Relaxed structures: Fm-3m NaCl(100) on I4/mmm La2O2Te(102)

4 cells of NaCl(100) on 1 of La2O2Te(102), with [011] along [010]; the film is strained by +4.8% and −1.7% in the plane and −0.5% along its normal. The learned potential PET-MAD placed the film on the substrate, for up to three pairs of terminations. DFT then relaxed up to 6 Å on each side of the interface, with the rest of the substrate held and the rest of the film rigid, and the same atoms of each slab alone.

The interface (28 Cl, 22 La, 28 Na, 22 O and 11 Te atoms), relaxed in r2SCAN+rVV10:
111
Lattice="4.113 0 0 0 15.4434 0 0 0 50.4" pbc="T T F"
La 2.054 13.472 6.599
O 4.111 14.414 6.982
Te 0 10.816 7.051
O 0.002 6.955 7.178
La 2.054 7.932 7.699
La 4.112 4.862 8.278
Te 2.05 2.111 8.78
O 2.056 5.897 8.837
O 2.056 13.667 8.815
La 4.112 14.738 9.357
La 2.055 11.543 9.937
Te 4.112 8.727 10.523
O 4.112 12.62 10.538
O 0.001 4.895 10.578
La 2.055 5.892 11.239
La 4.111 2.753 11.64
O 2.057 3.807 12.276
O 2.057 11.529 12.276
Te 2.057 15.39 12.276
La 0 12.54 12.913
La 2.057 9.422 13.38
O 0 2.712 14.017
Te 0 6.572 14.017
O 0 10.433 14.017
La 2.057 3.723 14.653
La 0 0.605 15.12
O 2.057 1.616 15.757
O 2.057 9.338 15.757
Te 2.057 13.199 15.757
La 0 10.35 16.394
La 2.057 7.231 16.861
O 0 0.521 17.498
Te 0 4.382 17.498
O 0 8.242 17.498
La 2.057 1.532 18.134
La 0 13.857 18.601
O 2.057 7.147 19.238
Te 2.057 11.008 19.238
O 2.057 14.869 19.238
La 0 8.15 19.889
La 2.056 5.038 20.382
Te 0 2.226 21.004
O 0 6.054 21.029
O 0 13.765 20.956
La 2.057 14.841 21.57
La 0 11.653 22.056
O 2.056 12.675 22.627
O 2.056 4.944 22.773
Te 2.056 8.829 22.788
La 0 5.969 23.421
La 2.056 2.914 23.96
Te 0 0.024 24.313
O 0 3.863 24.508
O 0 11.815 24.556
La 2.056 12.819 24.881
Na 0 9.57 25.209
Cl 2.056 6.266 25.918
Na 0 4.505 26.787
Cl 2.056 2.58 27.138
Cl 2.056 10.5 27.056
Na 4.112 0.678 27.285
Cl 2.056 14.085 27.587
Na 0 12.154 27.65
Cl 4.112 4.628 29.864
Na 2.056 2.698 29.969
Na 2.056 6.555 30.016
Na 2.056 10.24 30.045
Cl 4.112 0.739 30.076
Cl 4.112 8.408 30.068
Cl 4.112 12.236 30.217
Na 2.056 14.238 30.216
Na 4.112 0.71 32.854
Cl 2.056 2.64 32.854
Na 4.112 4.571 32.854
Cl 2.056 6.501 32.854
Na 4.112 8.432 32.854
Cl 2.056 10.362 32.854
Na 4.112 12.293 32.854
Cl 2.056 14.223 32.854
Cl 4.112 0.71 35.617
Na 2.056 2.64 35.617
Cl 4.112 4.571 35.617
Na 2.056 6.501 35.617
Cl 4.112 8.432 35.617
Na 2.056 10.362 35.617
Cl 4.112 12.293 35.617
Na 2.056 14.223 35.617
Na 4.112 0.71 38.38
Cl 2.056 2.64 38.38
Na 4.112 4.571 38.38
Cl 2.056 6.501 38.38
Na 4.112 8.432 38.38
Cl 2.056 10.362 38.38
Na 4.112 12.293 38.38
Cl 2.056 14.223 38.38
Cl 4.112 0.71 41.131
Cl 4.112 4.57 41.131
Cl 4.112 8.431 41.131
Cl 4.112 12.292 41.131
Na 2.066 2.647 41.161
Na 2.066 6.508 41.161
Na 2.066 10.368 41.161
Na 2.066 14.229 41.161
Na 0.001 0.71 43.853
Na 0.001 4.571 43.853
Na 0.001 8.431 43.853
Na 0.001 12.292 43.853
Cl 2.057 2.638 43.956
Cl 2.057 6.499 43.956
Cl 2.057 10.36 43.956
Cl 2.057 14.221 43.956

The strained slab of Fm-3m NaCl(100) alone (28 Cl and 28 Na atoms), relaxed in r2SCAN+rVV10:
56
Lattice="4.113 0 0 0 15.4434 0 0 0 30.24" pbc="T T F"
Cl 2.057 2.617 6.781
Cl 2.056 6.476 6.788
Cl 2.054 10.335 6.788
Cl 2.054 14.198 6.786
Na 4.11 0.686 6.894
Na 4.107 4.552 6.893
Na 0.001 8.403 6.894
Na 0 12.262 6.884
Cl 4.108 0.686 9.607
Na 2.043 2.612 9.571
Cl 4.109 4.547 9.608
Na 2.047 6.477 9.582
Cl 4.106 8.405 9.607
Na 2.05 10.339 9.575
Cl 4.108 12.27 9.604
Na 2.055 14.193 9.573
Na 4.111 0.691 12.358
Cl 2.054 2.621 12.358
Na 4.111 4.552 12.358
Cl 2.054 6.482 12.358
Na 4.111 8.412 12.358
Cl 2.054 10.343 12.358
Na 4.111 12.273 12.358
Cl 2.054 14.204 12.358
Cl 4.111 0.691 15.12
Na 2.054 2.621 15.12
Cl 4.111 4.552 15.12
Na 2.054 6.482 15.12
Cl 4.111 8.412 15.12
Na 2.054 10.343 15.12
Cl 4.111 12.273 15.12
Na 2.054 14.204 15.12
Na 4.111 0.691 17.883
Cl 2.054 2.621 17.883
Na 4.111 4.552 17.883
Cl 2.054 6.482 17.883
Na 4.111 8.412 17.883
Cl 2.054 10.343 17.883
Na 4.111 12.273 17.883
Cl 2.054 14.204 17.883
Cl 4.111 0.69 20.634
Cl 4.111 4.551 20.634
Cl 4.111 8.412 20.634
Cl 4.111 12.273 20.634
Na 2.065 2.627 20.664
Na 2.065 6.488 20.664
Na 2.065 10.349 20.664
Na 2.065 14.21 20.664
Na 0 0.691 23.357
Na 0 4.551 23.357
Na 0 8.412 23.357
Na 0 12.273 23.357
Cl 2.055 2.619 23.459
Cl 2.055 6.48 23.459
Cl 2.055 10.341 23.459
Cl 2.055 14.201 23.459
